Relaxed structures from a DFT study of SiI2 adsorbed on Ni-terminated δ-Ni2Si(100) (axes b < a < c)

They can include metastable forms and reference structures, such as a clean host or a free molecule. Learned potentials proposed many of the starting structures, and made any amorphous part.

A slab (I2Ni48Si25), relaxed in rev-vdW-DF2 with the first 32 atoms held:
75
Lattice="10.2355 0 0 -0.551 10.2207 0 0 0 22.5" pbc="T T F"
Ni 0.311 1.679 6
Ni 7.85 4.234 6
Ni 5.154 6.789 6
Ni 2.457 9.344 6
Ni 4.737 0.949 6.646
Ni 2.041 3.504 6.646
Ni 9.58 6.059 6.646
Ni 6.883 8.614 6.646
Si 9.008 0.055 6.872
Si 6.311 2.61 6.872
Si 3.615 5.165 6.872
Si 0.918 7.72 6.872
Si 2.542 1.332 7.232
Si -0.155 3.887 7.232
Si 7.384 6.443 7.232
Si 4.687 8.998 7.232
Ni 8.507 2.226 7.459
Ni 5.81 4.782 7.459
Ni 3.114 7.337 7.459
Ni 0.417 9.892 7.459
Ni 6.777 0.401 8.104
Ni 4.081 2.956 8.104
Ni 1.384 5.511 8.104
Ni 8.923 8.067 8.104
Ni 0.762 2.154 8.508
Ni 8.3 4.709 8.508
Ni 5.604 7.264 8.508
Ni 2.907 9.819 8.508
Ni 9.268 0.329 9.154
Ni 6.571 2.884 9.154
Ni 3.874 5.439 9.154
Ni 1.178 7.994 9.154
Si 5 1.225 9.304
Si 2.298 3.789 9.348
Si 9.844 6.333 9.34
Si 7.151 8.882 9.328
Si 3.356 7.593 9.72
Si 8.737 2.477 9.785
Si 6.018 5.027 9.809
Si 0.647 10.131 9.784
Ni 2.782 1.583 9.909
Ni 0.096 4.152 9.932
Ni 7.612 6.676 9.922
Ni 4.931 9.245 9.889
Ni 9.334 8.5 10.524
Ni 7.206 0.827 10.565
Ni 4.478 3.391 10.57
Ni 1.895 6.045 10.638
Ni 0.342 1.728 11.043
Ni 2.482 9.283 11.037
Ni 7.86 4.266 11.059
Ni 5.05 6.809 11.099
Ni 4.693 0.883 11.529
Ni 6.849 8.549 11.549
Ni 2.042 3.51 11.585
Ni 9.559 6.024 11.562
Si 6.258 2.577 12.065
Si 2.464 1.313 12.195
Ni 8.487 2.188 12.241
Si 0.868 7.635 12.224
Si 4.69 8.947 12.179
Ni 0.377 9.848 12.199
Si 8.384 10.176 12.163
Si -0.172 3.866 12.254
Ni 5.743 4.758 12.266
Si 7.354 6.4 12.253
Si 3.518 5.134 12.351
Ni 3.1 7.384 12.696
Ni 6.706 0.373 12.948
Ni 8.89 8.004 12.871
Ni 4.033 2.838 12.963
Ni 1.311 5.474 12.957
Si 4.777 0.998 14.034
I 3.102 8.772 14.925
I 7.085 0.746 15.438

A slab (I2Ni48Si25), relaxed in rev-vdW-DF2 with the first 32 atoms held:
75
Lattice="10.2355 0 0 -0.551 10.2207 0 0 0 22.5" pbc="T T F"
Ni 0.311 1.679 6
Ni 7.85 4.234 6
Ni 5.154 6.789 6
Ni 2.457 9.344 6
Ni 4.737 0.949 6.646
Ni 2.041 3.504 6.646
Ni 9.58 6.059 6.646
Ni 6.883 8.614 6.646
Si 9.008 0.055 6.872
Si 6.311 2.61 6.872
Si 3.615 5.165 6.872
Si 0.918 7.72 6.872
Si 2.542 1.332 7.232
Si -0.155 3.887 7.232
Si 7.384 6.443 7.232
Si 4.687 8.998 7.232
Ni 8.507 2.226 7.459
Ni 5.81 4.782 7.459
Ni 3.114 7.337 7.459
Ni 0.417 9.892 7.459
Ni 6.777 0.401 8.104
Ni 4.081 2.956 8.104
Ni 1.384 5.511 8.104
Ni 8.923 8.067 8.104
Ni 0.762 2.154 8.508
Ni 8.3 4.709 8.508
Ni 5.604 7.264 8.508
Ni 2.907 9.819 8.508
Ni 9.268 0.329 9.154
Ni 6.571 2.884 9.154
Ni 3.874 5.439 9.154
Ni 1.178 7.994 9.154
Si 2.304 3.771 9.326
Si 9.832 6.328 9.298
Si 7.13 8.891 9.345
Si 5.001 1.217 9.354
Si 3.356 7.595 9.735
Si 8.733 2.471 9.789
Si 6.039 5.027 9.787
Si 0.65 10.138 9.788
Ni 2.78 1.576 9.931
Ni 0.091 4.144 9.912
Ni 7.62 6.688 9.936
Ni 4.922 9.245 9.948
Ni 7.194 0.846 10.539
Ni 4.525 3.374 10.531
Ni 9.303 8.532 10.524
Ni 1.867 5.992 10.599
Ni 0.347 1.722 11.038
Ni 7.894 4.273 11.053
Ni 5.089 6.825 11.072
Ni 2.5 9.316 11.058
Ni 9.587 6.019 11.533
Ni 4.698 0.913 11.586
Ni 2.012 3.495 11.556
Ni 6.856 8.579 11.579
Si 0.899 7.726 11.95
Si 3.57 5.103 12.095
Ni 8.468 2.193 12.229
Si -0.166 3.832 12.237
Ni 5.793 4.744 12.218
Si 7.328 6.431 12.239
Ni 0.37 9.888 12.229
Si 2.515 1.32 12.266
Si 6.23 2.525 12.29
Si 4.652 8.964 12.281
Si 8.367 10.201 12.277
Ni 3.076 7.313 12.547
Ni 6.726 0.354 12.899
Ni 4.028 2.935 12.881
Ni 8.919 7.997 12.896
Ni 1.282 5.462 13.015
Si 9.708 6.302 14.031
I 2.449 6.663 14.973
I 8.646 4.999 15.868

A slab (I2Ni48Si25), relaxed in rev-vdW-DF2 with the first 32 atoms held:
75
Lattice="10.2355 0 0 -0.551 10.2207 0 0 0 22.5" pbc="T T F"
Ni 0.311 1.679 6
Ni 7.85 4.234 6
Ni 5.154 6.789 6
Ni 2.457 9.344 6
Ni 4.737 0.949 6.646
Ni 2.041 3.504 6.646
Ni 9.58 6.059 6.646
Ni 6.883 8.614 6.646
Si 9.008 0.055 6.872
Si 6.311 2.61 6.872
Si 3.615 5.165 6.872
Si 0.918 7.72 6.872
Si 2.542 1.332 7.232
Si -0.155 3.887 7.232
Si 7.384 6.443 7.232
Si 4.687 8.998 7.232
Ni 8.507 2.226 7.459
Ni 5.81 4.782 7.459
Ni 3.114 7.337 7.459
Ni 0.417 9.892 7.459
Ni 6.777 0.401 8.104
Ni 4.081 2.956 8.104
Ni 1.384 5.511 8.104
Ni 8.923 8.067 8.104
Ni 0.762 2.154 8.508
Ni 8.3 4.709 8.508
Ni 5.604 7.264 8.508
Ni 2.907 9.819 8.508
Ni 9.268 0.329 9.154
Ni 6.571 2.884 9.154
Ni 3.874 5.439 9.154
Ni 1.178 7.994 9.154
Si 4.994 1.213 9.296
Si 2.29 3.787 9.324
Si 7.146 8.88 9.333
Si 9.84 6.332 9.355
Si 8.752 2.482 9.753
Si 6.048 5.032 9.754
Si 3.349 7.58 9.792
Si 0.648 10.141 9.79
Ni 2.779 1.593 9.9
Ni 0.076 4.139 9.942
Ni 7.622 6.689 9.937
Ni 4.932 9.244 9.922
Ni 1.791 5.97 10.533
Ni 9.362 8.495 10.531
Ni 7.264 0.858 10.563
Ni 4.481 3.448 10.588
Ni 2.501 9.39 11.043
Ni 0.273 1.716 11.083
Ni 7.85 4.213 11.051
Ni 5.19 6.766 11.07
Ni 4.718 0.922 11.52
Ni 2.026 3.465 11.551
Ni 9.542 6.018 11.59
Ni 6.837 8.595 11.564
Si 6.262 2.554 11.933
Si 8.398 10.208 12.136
Si 2.529 1.309 12.211
Si 3.552 5.102 12.175
Ni 3.079 7.32 12.222
Ni 0.401 9.858 12.219
Si -0.17 3.858 12.273
Si 7.362 6.428 12.261
Si 0.834 7.636 12.29
Si 4.671 8.992 12.263
Ni 5.807 4.747 12.405
Ni 8.478 2.217 12.496
Ni 6.738 0.385 12.948
Ni 1.362 5.462 12.878
Ni 8.867 8.043 12.877
Ni 4.093 2.9 12.988
Si 5.757 3.962 14.476
I 7.554 1.782 14.94
I 3.589 2.797 15.489

A slab (I2Ni48Si25), relaxed in rev-vdW-DF2 with the first 32 atoms held:
75
Lattice="10.2355 0 0 -0.551 10.2207 0 0 0 22.5" pbc="T T F"
Ni 0.311 1.679 6
Ni 7.85 4.234 6
Ni 5.154 6.789 6
Ni 2.457 9.344 6
Ni 4.737 0.949 6.646
Ni 2.041 3.504 6.646
Ni 9.58 6.059 6.646
Ni 6.883 8.614 6.646
Si 9.008 0.055 6.872
Si 6.311 2.61 6.872
Si 3.615 5.165 6.872
Si 0.918 7.72 6.872
Si 2.542 1.332 7.232
Si -0.155 3.887 7.232
Si 7.384 6.443 7.232
Si 4.687 8.998 7.232
Ni 8.507 2.226 7.459
Ni 5.81 4.782 7.459
Ni 3.114 7.337 7.459
Ni 0.417 9.892 7.459
Ni 6.777 0.401 8.104
Ni 4.081 2.956 8.104
Ni 1.384 5.511 8.104
Ni 8.923 8.067 8.104
Ni 0.762 2.154 8.508
Ni 8.3 4.709 8.508
Ni 5.604 7.264 8.508
Ni 2.907 9.819 8.508
Ni 9.268 0.329 9.154
Ni 6.571 2.884 9.154
Ni 3.874 5.439 9.154
Ni 1.178 7.994 9.154
Si 4.995 1.209 9.274
Si 2.286 3.776 9.274
Si 9.832 6.34 9.361
Si 7.149 8.882 9.361
Si 6.055 5.04 9.734
Si 8.742 2.466 9.782
Si 3.34 7.584 9.782
Si 0.64 10.128 9.796
Ni 2.781 1.584 9.874
Ni 0.078 4.138 9.924
Ni 4.926 9.243 9.924
Ni 7.623 6.694 9.956
Ni 9.34 8.507 10.544
Ni 7.228 0.809 10.564
Ni 4.521 3.421 10.573
Ni 1.767 5.983 10.564
Ni 0.37 1.725 11.059
Ni 7.847 4.287 11.052
Ni 5.207 6.789 11.052
Ni 2.499 9.405 11.059
Ni 4.706 0.98 11.489
Ni 2.074 3.474 11.489
Ni 9.579 6.017 11.606
Ni 6.842 8.611 11.606
Si 6.303 2.594 11.945
Si 3.601 5.156 11.946
Si 2.503 1.292 12.179
Ni 8.514 2.201 12.224
Si -0.148 3.87 12.232
Ni 3.087 7.343 12.224
Si 4.67 9.003 12.232
Ni 0.373 9.846 12.236
Si 7.371 6.429 12.282
Si 0.84 7.621 12.298
Si 8.362 10.192 12.298
Ni 5.779 4.749 12.409
Ni 8.88 8.021 12.911
Ni 6.662 0.453 12.957
Ni 1.443 5.399 12.956
Ni 4.034 2.906 13.058
Si 5.364 4.296 14.533
I 5.402 1.423 14.948
I 2.484 4.196 14.947

A slab (I2Ni48Si25), relaxed in rev-vdW-DF2 with the first 32 atoms held:
75
Lattice="10.2355 0 0 -0.551 10.2207 0 0 0 22.5" pbc="T T F"
Ni 0.311 1.679 6
Ni 7.85 4.234 6
Ni 5.154 6.789 6
Ni 2.457 9.344 6
Ni 4.737 0.949 6.646
Ni 2.041 3.504 6.646
Ni 9.58 6.059 6.646
Ni 6.883 8.614 6.646
Si 9.008 0.055 6.872
Si 6.311 2.61 6.872
Si 3.615 5.165 6.872
Si 0.918 7.72 6.872
Si 2.542 1.332 7.232
Si -0.155 3.887 7.232
Si 7.384 6.443 7.232
Si 4.687 8.998 7.232
Ni 8.507 2.226 7.459
Ni 5.81 4.782 7.459
Ni 3.114 7.337 7.459
Ni 0.417 9.892 7.459
Ni 6.777 0.401 8.104
Ni 4.081 2.956 8.104
Ni 1.384 5.511 8.104
Ni 8.923 8.067 8.104
Ni 0.762 2.154 8.508
Ni 8.3 4.709 8.508
Ni 5.604 7.264 8.508
Ni 2.907 9.819 8.508
Ni 9.268 0.329 9.154
Ni 6.571 2.884 9.154
Ni 3.874 5.439 9.154
Ni 1.178 7.994 9.154
Si 5.003 1.226 9.313
Si 2.292 3.785 9.329
Si 9.842 6.335 9.339
Si 7.156 8.89 9.352
Si 0.658 10.152 9.708
Si 8.733 2.446 9.808
Si 6.046 5.03 9.789
Si 3.338 7.581 9.788
Ni 2.782 1.587 9.901
Ni 0.063 4.123 9.928
Ni 7.638 6.708 9.927
Ni 4.929 9.246 9.899
Ni 4.488 3.404 10.532
Ni 1.8 5.938 10.524
Ni 7.184 0.821 10.611
Ni 9.435 8.6 10.632
Ni 5.205 6.838 11.039
Ni 2.379 9.368 11.036
Ni 0.321 1.562 11.109
Ni 7.872 4.251 11.06
Ni 4.681 0.878 11.538
Ni 1.982 3.49 11.552
Ni 9.545 6.035 11.558
Ni 6.883 8.612 11.585
Si 6.255 2.576 12.107
Si 2.452 1.349 12.163
Ni 5.753 4.769 12.235
Ni 3.071 7.295 12.192
Si 0.837 7.673 12.217
Si 4.66 8.933 12.196
Ni 8.476 2.167 12.265
Si -0.201 3.857 12.255
Si 3.514 5.09 12.267
Si 7.362 6.426 12.253
Si 8.443 10.176 12.309
Ni 0.479 9.887 12.749
Ni 4.027 2.906 12.89
Ni 1.312 5.484 12.882
Ni 8.896 7.995 12.949
Ni 6.63 0.349 13.031
Si 4.631 1.123 14.008
I 1.967 9.81 14.943
I 6.634 0.493 15.607

A slab (I2Ni48Si25), relaxed in rev-vdW-DF2 with the first 32 atoms held:
75
Lattice="10.2355 0 0 -0.551 10.2207 0 0 0 22.5" pbc="T T F"
Ni 0.311 1.679 6
Ni 7.85 4.234 6
Ni 5.154 6.789 6
Ni 2.457 9.344 6
Ni 4.737 0.949 6.646
Ni 2.041 3.504 6.646
Ni 9.58 6.059 6.646
Ni 6.883 8.614 6.646
Si 9.008 0.055 6.872
Si 6.311 2.61 6.872
Si 3.615 5.165 6.872
Si 0.918 7.72 6.872
Si 2.542 1.332 7.232
Si -0.155 3.887 7.232
Si 7.384 6.443 7.232
Si 4.687 8.998 7.232
Ni 8.507 2.226 7.459
Ni 5.81 4.782 7.459
Ni 3.114 7.337 7.459
Ni 0.417 9.892 7.459
Ni 6.777 0.401 8.104
Ni 4.081 2.956 8.104
Ni 1.384 5.511 8.104
Ni 8.923 8.067 8.104
Ni 0.762 2.154 8.508
Ni 8.3 4.709 8.508
Ni 5.604 7.264 8.508
Ni 2.907 9.819 8.508
Ni 9.268 0.329 9.154
Ni 6.571 2.884 9.154
Ni 3.874 5.439 9.154
Ni 1.178 7.994 9.154
Si 4.997 1.212 9.323
Si 2.288 3.777 9.268
Si 7.145 8.879 9.348
Si 9.834 6.337 9.362
Si 8.755 2.481 9.742
Si 6.057 5.038 9.739
Si 3.346 7.585 9.783
Si 0.645 10.139 9.795
Ni 2.783 1.586 9.898
Ni 0.075 4.141 9.925
Ni 4.932 9.255 9.94
Ni 7.622 6.687 9.959
Ni 9.36 8.487 10.534
Ni 7.27 0.873 10.586
Ni 4.516 3.419 10.554
Ni 1.763 5.981 10.561
Ni 7.858 4.204 11.048
Ni 2.51 9.403 11.027
Ni 0.256 1.707 11.109
Ni 5.203 6.797 11.054
Ni 2.027 3.46 11.462
Ni 4.702 0.949 11.573
Ni 9.564 6.004 11.609
Ni 6.846 8.608 11.585
Si 3.589 5.154 11.946
Si 6.256 2.549 11.975
Si 2.504 1.292 12.21
Si -0.186 3.852 12.236
Ni 3.083 7.344 12.214
Ni 0.405 9.826 12.222
Si 8.405 10.217 12.157
Si 7.375 6.428 12.291
Si 0.838 7.591 12.324
Si 4.68 9.008 12.277
Ni 5.814 4.749 12.357
Ni 8.473 2.23 12.544
Ni 1.435 5.362 12.95
Ni 8.877 8.043 12.888
Ni 6.742 0.395 12.987
Ni 4.007 2.975 12.976
Si 5.645 3.846 14.364
I 2.415 3.961 14.854
I 7.702 1.738 14.975
